Relaxed structures from a DFT study of these cases:
- tris(dimethylamino)silane adsorbed on a full inhibitor layer of butanethiol (bound by BuSH → C4H9* + S* + ½ H2; 2.7 per nm²) on bare W(110)
- the reaction SiH(NMe2)3 → Si(NMe2)3* + H* (SiH(NMe2)3 = tris(dimethylamino)silane) at a full inhibitor layer of butanethiol (bound by BuSH → C4H9* + S* + ½ H2; 2.7 per nm²) on bare W(110)
- the reaction SiH(NMe2)3 → SiH(NMe2)2* + NMe2* (SiH(NMe2)3 = tris(dimethylamino)silane) at a full inhibitor layer of butanethiol (bound by BuSH → C4H9* + S* + ½ H2; 2.7 per nm²) on bare W(110)
- the reaction [S]* + SiH(NMe2)3 → NMe2* + [S]SiH(NMe2)2* (SiH(NMe2)3 = tris(dimethylamino)silane) at a full inhibitor layer of butanethiol (bound by BuSH → C4H9* + S* + ½ H2; 2.7 per nm²) on bare W(110)
- tris(dimethylamino)silane adsorbed on a full inhibitor layer of butanethiol (bound by BuSH → C4H9* + S* + ½ H2; 2.7 per nm²), less one molecule per cell, on bare W(110)
- the reaction SiH(NMe2)3 → Si(NMe2)3* + H* (SiH(NMe2)3 = tris(dimethylamino)silane) at a full inhibitor layer of butanethiol (bound by BuSH → C4H9* + S* + ½ H2; 2.7 per nm²), less one molecule per cell, on bare W(110)

They can include metastable forms and reference structures, such as a clean host or a free molecule. Learned potentials proposed many of the starting structures, and made any amorphous part.

A slab (C22H55N3S4SiW84), relaxed in r2SCAN+rVV10 with the first 42 atoms held:
169
Lattice="12.9382 0 0 -5.9863 11.47 0 0 0 30" pbc="T T F"
W 3.862 0.273 6
W 11.586 0.819 6
W 6.373 1.365 6
W 1.159 1.912 6
W 8.883 2.458 6
W 3.669 3.004 6
W -1.545 3.55 6
W 6.179 4.096 6
W 0.965 4.643 6
W 8.69 5.189 6
W 3.476 5.735 6
W -1.738 6.281 6
W 5.986 6.827 6
W 0.772 7.374 6
W 8.497 7.92 6
W 3.283 8.466 6
W -1.931 9.012 6
W 5.793 9.558 6
W 0.579 10.104 6
W -4.635 10.651 6
W 3.09 11.197 6
W 0 0 8.235
W 7.724 0.546 8.235
W 2.51 1.092 8.235
W 10.235 1.639 8.235
W 5.021 2.185 8.235
W -0.193 2.731 8.235
W 7.531 3.277 8.235
W 2.317 3.823 8.235
W 10.042 4.37 8.235
W 4.828 4.916 8.235
W -0.386 5.462 8.235
W 7.338 6.008 8.235
W 2.124 6.554 8.235
W -3.09 7.101 8.235
W 4.635 7.647 8.235
W -0.579 8.193 8.235
W 7.145 8.739 8.235
W 1.931 9.285 8.235
W -3.283 9.832 8.235
W 4.441 10.378 8.235
W -0.772 10.924 8.235
W -1.537 3.537 10.411
W 0.575 10.113 10.446
W 3.87 0.266 10.471
W 11.589 0.819 10.472
W 6.369 1.363 10.47
W 1.163 1.906 10.477
W 8.881 2.451 10.476
W 3.671 2.984 10.495
W 6.185 4.108 10.492
W 0.978 4.636 10.462
W 8.703 5.195 10.462
W 3.474 5.751 10.496
W -1.742 6.285 10.492
W 5.969 6.834 10.463
W 0.77 7.369 10.481
W 8.483 7.917 10.482
W 3.268 8.472 10.459
W -1.945 9.004 10.493
W 5.784 9.558 10.476
W -4.628 10.658 10.498
W 3.09 11.203 10.473
W 7.788 0.515 12.649
W -0.198 2.74 12.618
W 7.546 3.24 12.632
W 10.053 4.317 12.591
W -0.43 5.448 12.635
W 7.138 8.753 12.638
W 1.916 9.245 12.605
W 4.459 10.41 12.637
W -0.78 10.923 12.621
W 2.581 1.083 12.694
W 10.271 1.63 12.693
W 5.082 2.202 12.725
W 2.344 3.869 12.652
W 4.781 4.878 12.65
W 7.328 6.062 12.689
W 2.095 6.559 12.711
W -3.116 7.096 12.717
W 4.623 7.703 12.726
W -0.588 8.261 12.655
W -3.337 9.79 12.737
W -5.946 11.448 12.676
C 9.488 0.371 14.396
C 4.382 0.885 14.401
S 1.387 2.444 14.405
S 8.522 4.7 14.382
S 5.647 6.258 14.429
S -1.383 6.819 14.416
C 2.73 7.916 14.429
C -5.081 9.942 14.443
H 10.492 2.385 14.53
H 5.522 2.809 14.631
H 1.587 5.963 14.552
H 2.247 8.927 14.633
H 8.391 0.218 14.651
H 3.316 0.731 14.695
H -2.813 9.846 14.704
H -5.661 10.873 14.72
H 3.984 10.879 14.739
H -1.121 11.369 14.685
H 3.758 8.052 14.829
H 7.191 9.13 14.829
C 10.019 1.551 15.193
C 1.981 6.848 15.208
C 4.956 2.006 15.251
C -3.802 9.929 15.284
H 9.178 2.107 15.619
H 1.033 7.264 15.563
H 11.946 0.813 15.716
H 4.14 2.584 15.697
H 6.778 1.03 15.769
H -3.822 7.842 15.789
H -3.695 10.895 15.788
H 3.56 5.571 15.898
C 11.096 1.282 16.226
H -1.042 3.295 16.163
C 5.968 1.551 16.294
C 2.727 6.135 16.327
C -3.739 8.801 16.309
H 1.364 4.453 16.425
H 6.984 3.457 16.482
H -1.576 8.799 16.479
H 5.593 9.238 16.587
H 2.963 9.442 16.792
H 5.484 0.808 16.939
C 11.539 2.572 16.902
H 10.723 0.559 16.958
H 3.167 6.886 16.992
H -4.61 8.89 16.967
C 6.517 2.703 17.121
C 1.799 5.202 17.093
C -2.455 8.858 17.126
H 6.613 6.869 17.257
H 2.468 11.062 17.312
H 10.708 3.033 17.443
H -5.863 11.331 17.393
H -0.589 2.395 17.612
H 0.976 5.753 17.557
H 5.719 3.192 17.685
H 5.403 5.672 17.712
H -2.394 9.791 17.695
C 2.809 10.078 17.668
H 7.266 2.355 17.836
H -2.401 8.028 17.833
H 2.336 4.669 17.881
C 5.986 6.525 18.082
Si 5.392 9.207 18.067
H 1.99 9.639 18.258
H -4.421 10.95 18.345
N 4.034 10.192 18.427
C -5.513 11.054 18.39
N 5.113 7.587 18.537
N 6.811 9.816 18.815
H 6.645 6.16 18.885
H 0.25 0.42 19.069
H 9.662 0.642 19.214
H 3.588 6.349 19.289
C 3.946 11.099 19.547
C 4.218 7.193 19.601
H 3.565 8.024 19.87
H -4.496 9.103 19.935
C 7.364 9.287 20.042
H 4.907 11.156 20.06
H 6.881 8.343 20.295
H 3.186 10.781 20.276
H 4.762 6.876 20.505
H 7.231 9.978 20.888

A slab (C22H55N3S4SiW84), relaxed in r2SCAN+rVV10 with the first 42 atoms held:
169
Lattice="12.9382 0 0 -5.9863 11.47 0 0 0 30" pbc="T T F"
W 3.862 0.273 6
W 11.586 0.819 6
W 6.373 1.365 6
W 1.159 1.912 6
W 8.883 2.458 6
W 3.669 3.004 6
W -1.545 3.55 6
W 6.179 4.096 6
W 0.965 4.643 6
W 8.69 5.189 6
W 3.476 5.735 6
W -1.738 6.281 6
W 5.986 6.827 6
W 0.772 7.374 6
W 8.497 7.92 6
W 3.283 8.466 6
W -1.931 9.012 6
W 5.793 9.558 6
W 0.579 10.104 6
W -4.635 10.651 6
W 3.09 11.197 6
W 0 0 8.235
W 7.724 0.546 8.235
W 2.51 1.092 8.235
W 10.235 1.639 8.235
W 5.021 2.185 8.235
W -0.193 2.731 8.235
W 7.531 3.277 8.235
W 2.317 3.823 8.235
W 10.042 4.37 8.235
W 4.828 4.916 8.235
W -0.386 5.462 8.235
W 7.338 6.008 8.235
W 2.124 6.554 8.235
W -3.09 7.101 8.235
W 4.635 7.647 8.235
W -0.579 8.193 8.235
W 7.145 8.739 8.235
W 1.931 9.285 8.235
W -3.283 9.832 8.235
W 4.441 10.378 8.235
W -0.772 10.924 8.235
W -1.536 3.537 10.413
W 0.575 10.113 10.446
W 3.87 0.266 10.471
W 11.589 0.82 10.47
W 6.367 1.363 10.469
W 1.163 1.906 10.478
W 8.882 2.451 10.476
W 3.67 2.985 10.495
W 6.185 4.108 10.492
W 0.978 4.636 10.462
W 8.704 5.195 10.463
W 3.474 5.752 10.495
W -1.742 6.284 10.491
W 5.969 6.834 10.464
W 0.77 7.369 10.481
W 8.483 7.918 10.482
W 3.268 8.473 10.459
W -1.944 9.005 10.492
W 5.784 9.557 10.475
W -4.628 10.659 10.496
W 3.09 11.203 10.472
W 7.787 0.514 12.649
W -0.195 2.737 12.62
W 7.545 3.235 12.631
W 10.051 4.322 12.595
W 4.781 4.876 12.649
W -0.429 5.447 12.634
W 7.136 8.749 12.638
W 1.916 9.245 12.607
W 4.458 10.407 12.636
W -0.778 10.925 12.621
W 2.577 1.087 12.697
W 10.273 1.631 12.692
W 5.082 2.201 12.724
W 2.345 3.872 12.652
W 7.334 6.057 12.69
W 2.092 6.56 12.709
W -3.115 7.102 12.714
W 4.622 7.703 12.722
W -0.589 8.263 12.654
W -3.34 9.791 12.735
W -5.949 11.445 12.673
C 9.49 0.37 14.394
C 4.382 0.884 14.398
S 1.393 2.46 14.41
S 8.507 4.679 14.385
S 5.648 6.26 14.424
S -1.389 6.812 14.413
C 2.729 7.914 14.429
C -5.075 9.946 14.432
H 10.495 2.383 14.53
H 1.577 5.966 14.548
H 8.392 0.217 14.648
H 5.522 2.807 14.635
H 2.249 8.926 14.634
H 3.316 0.731 14.693
H -2.809 9.847 14.696
H -5.655 10.879 14.712
H 3.986 10.878 14.736
H -1.122 11.368 14.684
H 3.757 8.047 14.827
H 7.194 9.132 14.817
C 10.021 1.548 15.191
C 1.98 6.847 15.207
C 4.955 2.004 15.252
C -3.8 9.929 15.277
H 9.181 2.105 15.618
H 1.035 7.265 15.567
H 11.948 0.812 15.714
H 4.139 2.58 15.698
H 6.776 1.025 15.772
H -3.821 7.84 15.777
H -3.693 10.894 15.782
H 3.542 5.542 15.882
C 11.098 1.278 16.224
H -1.04 3.291 16.168
C 5.964 1.543 16.295
C 2.727 6.124 16.32
C -3.737 8.799 16.299
H 1.321 4.48 16.439
H 6.984 3.446 16.5
H -1.574 8.793 16.469
H 5.6 9.225 16.581
H 2.989 9.459 16.78
H 5.477 0.797 16.935
C 11.538 2.568 16.905
H 10.724 0.553 16.955
H 3.19 6.869 16.976
H -4.608 8.887 16.957
C 6.508 2.691 17.131
C 1.789 5.213 17.101
C -2.453 8.852 17.116
H 6.62 6.85 17.232
H 2.481 11.061 17.34
H 10.705 3.028 17.443
H -5.882 11.348 17.42
H -0.593 2.389 17.618
H 0.992 5.785 17.583
H 5.707 3.18 17.691
H 5.408 5.657 17.689
H -2.39 9.783 17.688
C 2.831 10.072 17.671
H -2.401 8.021 17.821
H 7.25 2.338 17.852
H 2.326 4.662 17.876
C 5.997 6.504 18.06
Si 5.411 9.191 18.062
H 2.018 9.612 18.253
H -4.414 10.946 18.323
N 4.058 10.179 18.429
C -5.505 11.046 18.399
N 5.133 7.569 18.527
N 6.832 9.796 18.808
H 6.66 6.132 18.856
H 0.275 0.393 19.106
H 9.679 0.611 19.255
H 3.608 6.336 19.288
C 4.247 7.173 19.597
C 3.967 11.063 19.567
H 3.602 8.007 19.879
H -4.447 9.06 19.87
C 7.416 9.238 20.007
H 4.928 11.113 20.08
H 6.942 8.287 20.249
H 3.21 10.728 20.291
H 4.798 6.849 20.493
H 7.303 9.907 20.873

A slab (C22H55N3S4SiW84), relaxed in r2SCAN+rVV10 with the first 42 atoms held:
169
Lattice="12.9382 0 0 -5.9863 11.47 0 0 0 30" pbc="T T F"
W 3.862 0.273 6
W 11.586 0.819 6
W 6.373 1.365 6
W 1.159 1.912 6
W 8.883 2.458 6
W 3.669 3.004 6
W -1.545 3.55 6
W 6.179 4.096 6
W 0.965 4.643 6
W 8.69 5.189 6
W 3.476 5.735 6
W -1.738 6.281 6
W 5.986 6.827 6
W 0.772 7.374 6
W 8.497 7.92 6
W 3.283 8.466 6
W -1.931 9.012 6
W 5.793 9.558 6
W 0.579 10.104 6
W -4.635 10.651 6
W 3.09 11.197 6
W 0 0 8.235
W 7.724 0.546 8.235
W 2.51 1.092 8.235
W 10.235 1.639 8.235
W 5.021 2.185 8.235
W -0.193 2.731 8.235
W 7.531 3.277 8.235
W 2.317 3.823 8.235
W 10.042 4.37 8.235
W 4.828 4.916 8.235
W -0.386 5.462 8.235
W 7.338 6.008 8.235
W 2.124 6.554 8.235
W -3.09 7.101 8.235
W 4.635 7.647 8.235
W -0.579 8.193 8.235
W 7.145 8.739 8.235
W 1.931 9.285 8.235
W -3.283 9.832 8.235
W 4.441 10.378 8.235
W -0.772 10.924 8.235
W 3.885 0.258 10.447
W -1.539 3.55 10.406
W 0.582 10.109 10.436
W 11.59 0.823 10.477
W 6.377 1.367 10.467
W 1.166 1.9 10.467
W 8.886 2.456 10.468
W 3.673 3.013 10.472
W 6.176 4.111 10.513
W 0.975 4.638 10.464
W 8.687 5.199 10.482
W 3.473 5.743 10.513
W -1.75 6.287 10.493
W 5.969 6.831 10.481
W 0.772 7.366 10.485
W 8.481 7.925 10.488
W 3.279 8.466 10.468
W -1.94 9.005 10.485
W 5.794 9.565 10.481
W -4.635 10.66 10.483
W 3.098 11.199 10.473
W 7.809 0.501 12.622
W 2.573 1.108 12.567
W -0.259 2.8 12.6
W 10.043 4.314 12.602
W 7.159 8.762 12.632
W 1.915 9.236 12.602
W 4.498 10.422 12.649
W -0.755 10.938 12.623
W 0.054 0.028 12.73
W 10.259 1.642 12.688
W 5.081 2.143 12.721
W 7.541 3.253 12.671
W 2.317 3.825 12.667
W 4.751 4.822 12.698
W -0.431 5.467 12.655
W 7.3 6.099 12.741
W 2.102 6.547 12.702
W -3.126 7.119 12.717
W -0.584 8.258 12.651
W -3.319 9.838 12.733
W 4.65 7.697 12.755
H 5.924 3.412 13.817
S 1.227 2.058 14.337
C 9.467 0.345 14.389
S 8.546 4.727 14.388
S -1.403 6.854 14.424
C 2.769 7.967 14.382
C -4.974 9.995 14.414
H -2.682 10.108 14.545
C 4.973 0.882 14.621
H 10.618 2.25 14.643
S 5.583 6.17 14.564
H 2.258 8.97 14.599
H -0.937 11.198 14.583
H 8.387 0.176 14.668
H 3.8 8.192 14.74
H 3.969 10.831 14.683
H -5.652 10.863 14.699
H 1.52 6.156 14.773
H 7.412 9.111 14.82
H 3.961 0.968 15.041
C -3.662 10.162 15.173
H 6.947 1.465 15.304
C 10.044 1.462 15.251
H 3.47 4.255 15.326
C 2.162 6.922 15.31
H -3.606 11.192 15.537
C 5.968 1.229 15.736
H 9.226 2.057 15.669
H 11.835 0.46 15.847
H 2.967 6.345 15.761
H 0.486 8.111 15.931
H 5.654 8.573 15.949
H -3.843 8.217 16.067
H 5.634 2.154 16.217
H 0.418 10.663 16.233
C 11.029 1.027 16.326
H 3.51 2.785 16.286
C -3.417 9.191 16.325
H -0.847 2.91 16.401
C 3.454 3.878 16.351
C 1.292 7.54 16.402
H -2.34 9.03 16.437
C 6.12 0.111 16.766
H 2.488 4.132 16.807
H 0.134 5.758 16.813
Si 5.534 5.759 16.777
H 1.914 8.259 16.95
C 5.175 8.577 16.93
H 4.256 9.175 16.851
H 10.52 0.337 17.01
H 7.114 3.407 17.015
C 11.601 2.214 17.087
H 8.691 4.197 17.096
N 4.573 4.388 17.12
H -0.841 11.372 17.226
H 8.126 0.635 17.395
C 0.722 6.502 17.356
N 4.872 7.232 17.37
N 7.048 5.451 17.493
H 8.838 6.561 17.508
H -5.062 9.952 17.525
H 10.812 2.761 17.611
C 7.696 4.155 17.551
H 5.837 9.099 17.637
C -3.992 9.745 17.622
C 7.153 0.413 17.844
H -0.599 1.896 17.825
H 1.521 5.979 17.889
H -3.502 10.686 17.885
C 7.882 6.498 18.042
H 7.384 7.464 17.972
H 0.07 6.966 18.099
H 4.837 2.651 18.287
H 6.866 1.281 18.442
C 4.657 3.727 18.413
H -3.854 9.053 18.453
H 1.298 11.038 18.523
H 7.813 3.828 18.594
C 4.304 7.222 18.709
H 3.433 7.887 18.755
H 3.713 3.837 18.966
H 5.461 4.142 19.02
H 3.973 6.22 18.981
H 8.103 6.302 19.1
H 5.027 7.566 19.464

A slab (C22H55N3S4SiW84), relaxed in r2SCAN+rVV10 with the first 42 atoms held:
169
Lattice="12.9382 0 0 -5.9863 11.47 0 0 0 30" pbc="T T F"
W 3.862 0.273 6
W 11.586 0.819 6
W 6.373 1.365 6
W 1.159 1.912 6
W 8.883 2.458 6
W 3.669 3.004 6
W -1.545 3.55 6
W 6.179 4.096 6
W 0.965 4.643 6
W 8.69 5.189 6
W 3.476 5.735 6
W -1.738 6.281 6
W 5.986 6.827 6
W 0.772 7.374 6
W 8.497 7.92 6
W 3.283 8.466 6
W -1.931 9.012 6
W 5.793 9.558 6
W 0.579 10.104 6
W -4.635 10.651 6
W 3.09 11.197 6
W 0 0 8.235
W 7.724 0.546 8.235
W 2.51 1.092 8.235
W 10.235 1.639 8.235
W 5.021 2.185 8.235
W -0.193 2.731 8.235
W 7.531 3.277 8.235
W 2.317 3.823 8.235
W 10.042 4.37 8.235
W 4.828 4.916 8.235
W -0.386 5.462 8.235
W 7.338 6.008 8.235
W 2.124 6.554 8.235
W -3.09 7.101 8.235
W 4.635 7.647 8.235
W -0.579 8.193 8.235
W 7.145 8.739 8.235
W 1.931 9.285 8.235
W -3.283 9.832 8.235
W 4.441 10.378 8.235
W -0.772 10.924 8.235
W -1.538 3.55 10.406
W 0.581 10.11 10.437
W 3.885 0.259 10.451
W 11.591 0.824 10.475
W 6.377 1.366 10.466
W 1.167 1.9 10.469
W 8.885 2.456 10.467
W 3.672 3.012 10.475
W 6.176 4.111 10.512
W 0.976 4.638 10.463
W 8.688 5.198 10.478
W 3.473 5.743 10.513
W -1.747 6.288 10.491
W 5.968 6.83 10.478
W 0.772 7.367 10.485
W 8.483 7.922 10.486
W 3.277 8.466 10.466
W -1.94 9.007 10.49
W 5.792 9.566 10.478
W -4.632 10.661 10.487
W 3.098 11.199 10.472
W 7.808 0.503 12.621
W 2.577 1.1 12.581
W -0.254 2.798 12.599
W 10.044 4.316 12.596
W -0.581 8.262 12.65
W 7.151 8.759 12.617
W 1.917 9.237 12.603
W 4.497 10.422 12.643
W -0.756 10.94 12.635
W 0.056 0.034 12.729
W 10.26 1.644 12.682
W 5.078 2.142 12.719
W 7.543 3.256 12.668
W 2.318 3.824 12.668
W 4.755 4.821 12.703
W -0.428 5.466 12.653
W 7.298 6.1 12.738
W 2.103 6.546 12.701
W -3.129 7.112 12.71
W -3.31 9.844 12.732
W 4.65 7.696 12.755
H 5.911 3.425 13.808
S 1.226 2.051 14.344
C 9.473 0.352 14.387
S 8.547 4.732 14.381
S -1.405 6.85 14.416
C 2.773 7.968 14.38
C -5.016 9.979 14.381
C 4.973 0.89 14.633
H 10.61 2.268 14.627
S 5.587 6.178 14.569
H 2.267 8.974 14.597
H -0.931 11.206 14.607
H 8.394 0.181 14.667
H 3.804 8.188 14.74
H 7.311 9.099 14.725
H -2.759 9.926 14.684
H 3.979 10.843 14.685
H 7.262 10.849 14.697
H 1.521 6.159 14.772
H 3.962 0.973 15.058
C 10.046 1.478 15.24
C -3.758 10.033 15.243
H 6.956 1.49 15.274
H 3.485 4.284 15.339
C 2.159 6.928 15.309
C 5.98 1.278 15.726
H 9.225 2.069 15.657
H -3.668 11.031 15.684
H 11.852 0.505 15.839
H 2.96 6.353 15.77
H -3.824 7.978 15.837
H 0.485 8.126 15.898
H 5.665 8.617 15.943
H 5.658 2.228 16.167
C 11.038 1.062 16.316
H 3.542 2.822 16.312
C -3.726 8.956 16.32
H 0.39 10.729 16.323
H -0.867 2.963 16.377
C 3.472 3.915 16.367
C 1.282 7.558 16.387
H -1.575 8.937 16.539
C 6.137 0.214 16.809
H 2.502 4.161 16.819
H 0.103 5.792 16.809
Si 5.534 5.825 16.796
H 7.205 3.545 16.909
H 1.899 8.284 16.931
C 5.198 8.636 16.929
H 4.293 9.257 16.859
H 10.541 0.369 17.005
H -4.612 9.093 16.95
C 11.593 2.264 17.068
N 4.582 4.447 17.135
H 8.746 4.369 17.16
C -2.466 9.017 17.166
H 5.176 0.064 17.313
H 8.182 0.696 17.348
C 0.697 6.535 17.347
N 4.861 7.3 17.369
C 7.725 4.263 17.541
N 7.04 5.541 17.541
H 10.794 2.799 17.589
H 5.883 9.146 17.626
H -2.409 9.959 17.717
C 7.214 0.545 17.834
H -0.601 1.963 17.808
H 1.487 6.01 17.889
H 8.768 6.699 17.868
H -2.434 8.201 17.892
H 0.046 7.014 18.082
H 4.889 2.713 18.297
C 7.771 6.541 18.291
H 7.241 7.492 18.291
H 6.978 1.462 18.38
C 4.682 3.783 18.427
H 7.782 3.857 18.561
H 1.345 11.212 18.566
C 4.231 7.299 18.679
H 3.358 7.963 18.68
H 3.889 6.298 18.941
H 3.737 3.869 18.981
H 5.475 4.218 19.034
H 7.898 6.22 19.334
H 4.915 7.649 19.467

A slab (C16H36S4W84), relaxed in r2SCAN+rVV10 with the first 42 atoms held:
140
Lattice="12.9382 0 0 -5.9863 11.47 0 0 0 25" pbc="T T F"
W 3.862 0.273 6
W 11.586 0.819 6
W 6.373 1.365 6
W 1.159 1.912 6
W 8.883 2.458 6
W 3.669 3.004 6
W -1.545 3.55 6
W 6.179 4.096 6
W 0.965 4.643 6
W 8.69 5.189 6
W 3.476 5.735 6
W -1.738 6.281 6
W 5.986 6.827 6
W 0.772 7.374 6
W 8.497 7.92 6
W 3.283 8.466 6
W -1.931 9.012 6
W 5.793 9.558 6
W 0.579 10.104 6
W -4.635 10.651 6
W 3.09 11.197 6
W 0 0 8.235
W 7.724 0.546 8.235
W 2.51 1.092 8.235
W 10.235 1.639 8.235
W 5.021 2.185 8.235
W -0.193 2.731 8.235
W 7.531 3.277 8.235
W 2.317 3.823 8.235
W 10.042 4.37 8.235
W 4.828 4.916 8.235
W -0.386 5.462 8.235
W 7.338 6.008 8.235
W 2.124 6.554 8.235
W -3.09 7.101 8.235
W 4.635 7.647 8.235
W -0.579 8.193 8.235
W 7.145 8.739 8.235
W 1.931 9.285 8.235
W -3.283 9.832 8.235
W 4.441 10.378 8.235
W -0.772 10.924 8.235
W -1.536 3.539 10.415
W 0.574 10.112 10.448
W 3.87 0.266 10.473
W 11.587 0.822 10.471
W 6.368 1.362 10.467
W 1.162 1.906 10.478
W 8.884 2.453 10.479
W 3.669 2.983 10.492
W 6.186 4.107 10.492
W 0.978 4.636 10.461
W 8.703 5.194 10.47
W 3.474 5.754 10.496
W -1.741 6.282 10.493
W 5.972 6.833 10.46
W 0.77 7.368 10.482
W 8.483 7.916 10.481
W 3.268 8.473 10.461
W -1.944 9.004 10.492
W 5.785 9.556 10.473
W -4.628 10.66 10.495
W 3.089 11.203 10.471
W 7.788 0.517 12.645
W -0.194 2.738 12.625
W 7.547 3.234 12.633
W 2.344 3.871 12.647
W 10.054 4.316 12.603
W 4.777 4.87 12.642
W -0.42 5.453 12.64
W 7.137 8.75 12.632
W 1.908 9.24 12.607
W 4.458 10.415 12.63
W -0.781 10.923 12.621
W 2.577 1.087 12.7
W 10.278 1.627 12.697
W 5.082 2.2 12.723
W 7.318 6.063 12.701
W 2.1 6.556 12.703
W -3.124 7.104 12.708
W 4.627 7.704 12.729
W -0.592 8.26 12.659
W -3.338 9.792 12.734
W -5.949 11.446 12.669
C 9.476 0.353 14.387
C 4.374 0.884 14.396
S 1.398 2.477 14.415
S 8.511 4.683 14.385
S 5.616 6.224 14.442
S -1.409 6.814 14.409
C 2.814 7.919 14.392
C -5.089 9.952 14.427
H 8.378 0.219 14.649
H 10.598 2.288 14.598
H 5.545 2.791 14.62
H 1.65 6.013 14.644
H 3.307 0.732 14.693
H 3.859 8.152 14.724
H 2.265 8.879 14.655
H -2.83 9.831 14.717
H 3.954 10.841 14.704
H -5.667 10.885 14.703
H -1.131 11.369 14.687
H 7.178 9.135 14.801
C 10.043 1.489 15.225
C 4.948 2.008 15.24
C 2.277 6.777 15.242
C -3.822 9.932 15.285
H 9.222 2.08 15.641
H 3.114 6.175 15.603
H 4.136 2.605 15.661
H 11.875 0.561 15.818
H 6.715 0.962 15.827
H -3.884 7.847 15.796
H -3.713 10.899 15.785
H 0.57 7.834 15.993
C 11.051 1.102 16.295
C 5.926 1.548 16.313
H -0.885 3.017 16.328
C -3.792 8.807 16.315
H 7.089 3.37 16.449
C 1.371 7.204 16.39
H 0.203 5.385 16.458
H -1.638 8.78 16.522
H 10.571 0.406 16.992
H 5.391 0.861 16.98
C 11.581 2.326 17.03
H 8.262 8.91 16.954
C 6.523 2.702 17.102
C 0.793 6.01 17.133
H 1.966 7.829 17.067
C -2.525 8.846 17.157
H 10.772 2.86 17.533
H 5.74 3.295 17.583
H 1.586 5.388 17.557
H -2.464 9.775 17.731
H -0.613 2.051 17.779
H 7.195 2.34 17.881
H 0.14 6.329 17.947
H -2.493 8.012 17.859

A slab (C16H36S4W84), relaxed in r2SCAN+rVV10 with the first 42 atoms held:
140
Lattice="12.9382 0 0 -5.9863 11.47 0 0 0 25" pbc="T T F"
W 3.862 0.273 6
W 11.586 0.819 6
W 6.373 1.365 6
W 1.159 1.912 6
W 8.883 2.458 6
W 3.669 3.004 6
W -1.545 3.55 6
W 6.179 4.096 6
W 0.965 4.643 6
W 8.69 5.189 6
W 3.476 5.735 6
W -1.738 6.281 6
W 5.986 6.827 6
W 0.772 7.374 6
W 8.497 7.92 6
W 3.283 8.466 6
W -1.931 9.012 6
W 5.793 9.558 6
W 0.579 10.104 6
W -4.635 10.651 6
W 3.09 11.197 6
W 0 0 8.235
W 7.724 0.546 8.235
W 2.51 1.092 8.235
W 10.235 1.639 8.235
W 5.021 2.185 8.235
W -0.193 2.731 8.235
W 7.531 3.277 8.235
W 2.317 3.823 8.235
W 10.042 4.37 8.235
W 4.828 4.916 8.235
W -0.386 5.462 8.235
W 7.338 6.008 8.235
W 2.124 6.554 8.235
W -3.09 7.101 8.235
W 4.635 7.647 8.235
W -0.579 8.193 8.235
W 7.145 8.739 8.235
W 1.931 9.285 8.235
W -3.283 9.832 8.235
W 4.441 10.378 8.235
W -0.772 10.924 8.235
W -1.55 3.549 10.436
W 0.978 4.616 10.44
W 8.474 7.912 10.449
W 3.273 8.488 10.43
W 3.875 0.273 10.457
W 11.582 0.822 10.487
W 6.364 1.362 10.455
W 1.158 1.897 10.483
W 8.89 2.465 10.482
W 3.668 2.985 10.494
W 6.181 4.117 10.497
W 8.705 5.192 10.489
W 3.476 5.739 10.484
W -1.733 6.282 10.487
W 5.983 6.846 10.48
W 0.764 7.367 10.485
W -1.942 9.006 10.468
W 5.79 9.565 10.492
W 0.571 10.085 10.472
W -4.646 10.655 10.5
W 3.086 11.202 10.474
W 7.748 0.529 12.629
W -0.216 2.71 12.616
W 7.528 3.218 12.618
W -0.334 5.413 12.629
W 2.113 6.499 12.577
W -3.102 7.173 12.644
W 4.592 7.72 12.64
W 1.885 9.235 12.648
W -3.267 9.793 12.599
W 4.372 10.377 12.634
W -0.794 10.935 12.615
W 2.583 1.059 12.697
W 10.26 1.64 12.711
W 5.063 2.213 12.729
W 2.317 3.844 12.675
W 10.056 4.388 12.695
W 4.769 4.902 12.664
W 7.382 6.069 12.712
W 7.144 8.792 12.735
W -5.925 11.409 12.722
W -0.54 8.21 12.788
C 9.419 0.36 14.385
C 4.408 0.881 14.43
S 1.322 2.353 14.398
S 8.344 4.53 14.425
S -1.652 6.394 14.382
S 5.615 6.449 14.399
H 8.309 0.244 14.627
H 10.564 2.285 14.604
H 5.535 2.834 14.576
C 0.797 8.549 14.673
H 1.878 8.936 14.658
C 7.299 9.876 14.704
H 3.867 10.845 14.723
H -1.165 11.329 14.656
H 3.358 0.796 14.792
H 7.145 10.986 14.836
H 0.96 7.529 15.046
H -3.472 9.928 15.013
C 9.969 1.5 15.222
C 5.163 1.931 15.225
H 6.415 9.461 15.209
H -4.256 8.402 15.415
C -4.381 9.486 15.486
H 0.233 10.431 15.545
H 6.116 1.514 15.564
H 9.143 2.112 15.595
H -0.925 9.138 15.848
C 0.147 9.367 15.793
H 11.75 0.54 15.909
H 3.514 3.083 15.975
C 10.93 1.124 16.337
C 4.418 2.61 16.367
H -0.938 3.005 16.356
H 5.609 4.421 16.39
H 2.579 0.324 16.809
H 0.826 0.432 16.79
H 10.405 0.464 17.037
C -4.383 9.873 16.969
H 4.096 1.835 17.07
C 11.467 2.355 17.053
C 5.294 3.632 17.076
H 1.862 9.322 17.091
C 0.783 9.139 17.162
C -4.318 11.367 17.233
H 0.667 8.088 17.445
H 7.654 9.446 17.424
H 10.652 2.935 17.494
H 6.195 3.164 17.482
H -3.533 9.379 17.452
H -0.78 2.081 17.851
H 4.757 4.1 17.902
H 0.31 11.095 17.971
C 0.17 10.041 18.226
H 1.67 0.113 18.303
H -0.905 9.865 18.315
H 0.618 9.874 19.207
